Relaxed structures: I4/mmm Y2BiO2(001) on Fm-3m BaO(100)

1 cell of Y2BiO2(001) on 1 of BaO(100), with [100] along [011]; the film is strained by +1.2% and +1.2% in the plane and −0.6% along its normal. The learned potential PET-MAD placed the film on the substrate, for up to three pairs of terminations. DFT then relaxed up to 6 Å on each side of the interface, with the rest of the substrate held and the rest of the film rigid, and the same atoms of each slab alone.

The interface (7 Ba, 2 Bi, 11 O and 4 Y atoms), relaxed in r2SCAN+rVV10:
24
Lattice="3.9007 0 0 0 3.9007 0 0 0 43.2" pbc="T T F"
Ba 3.9 3.9 6.591
O 1.946 1.942 6.729
O 3.893 0.004 9.262
Ba 1.953 1.954 9.321
Ba 0 0 12.101
O 1.95 1.95 12.101
O 0 0 14.859
Ba 1.95 1.95 14.859
Ba 0 0 17.617
O 1.95 1.95 17.617
Ba 1.953 1.947 20.306
O 0.003 3.897 20.476
Ba 0.004 3.894 22.991
O 1.956 1.943 23.322
Y 1.957 1.942 25.567
O 0.007 1.941 26.441
O 1.957 3.892 26.441
Y 0.007 3.892 27.71
Bi 1.957 1.941 29.657
Y 3.895 3.891 31.853
O 3.897 1.941 32.926
O 1.948 3.892 32.927
Y 1.944 1.941 34.022
Bi 3.898 3.89 36.48

The strained slab of I4/mmm Y2BiO2(001) alone (2 Bi, 4 O and 4 Y atoms), relaxed in r2SCAN+rVV10:
10
Lattice="3.9007 0 0 0 3.9007 0 0 0 25.6" pbc="T T F"
Y 1.965 1.935 7.339
O 0.015 1.935 8.252
O 1.965 3.885 8.252
Y 0.015 3.885 9.491
Bi 1.965 1.934 11.49
Y 0.002 3.885 13.687
O 0.004 1.935 14.76
O 1.956 3.886 14.76
Y 1.952 1.935 15.855
Bi 0.005 3.884 18.313

The interface (7 Ba, 2 Bi, 11 O and 4 Y atoms), relaxed in r2SCAN+rVV10:
24
Lattice="3.9007 0 0 0 3.9007 0 0 0 44.8" pbc="T T F"
Ba 3.9 3.9 6.766
O 1.946 1.942 6.904
O 3.893 0.004 9.438
Ba 1.953 1.954 9.496
Ba 0 0 12.276
O 1.95 1.95 12.276
O 0 0 15.034
Ba 1.95 1.95 15.034
Ba 0 0 17.792
O 1.95 1.95 17.792
Ba 1.966 1.938 20.568
O 0.015 3.89 20.587
O 1.974 1.93 23.117
Ba 0.027 3.879 23.344
Bi 3.578 0.359 27.12
Y 1.669 2.269 29.599
O 1.668 0.32 30.663
O 3.618 2.27 30.663
Y 3.619 0.32 31.753
Bi 1.671 2.268 33.91
Y 3.617 0.32 35.95
O 1.67 0.319 37.17
O 3.619 2.271 37.173
Y 1.669 2.271 38.11

The strained slab of I4/mmm Y2BiO2(001) alone (2 Bi, 4 O and 4 Y atoms), relaxed in r2SCAN+rVV10:
10
Lattice="3.9007 0 0 0 3.9007 0 0 0 25.6" pbc="T T F"
Bi 3.645 0.303 7.236
Y 1.693 2.256 9.767
O 1.694 0.306 10.847
O 3.644 2.256 10.847
Y 3.644 0.306 11.923
Bi 1.695 2.256 14.108
Y 3.641 0.308 16.149
O 1.694 0.307 17.368
O 3.643 2.259 17.371
Y 1.693 2.259 18.308
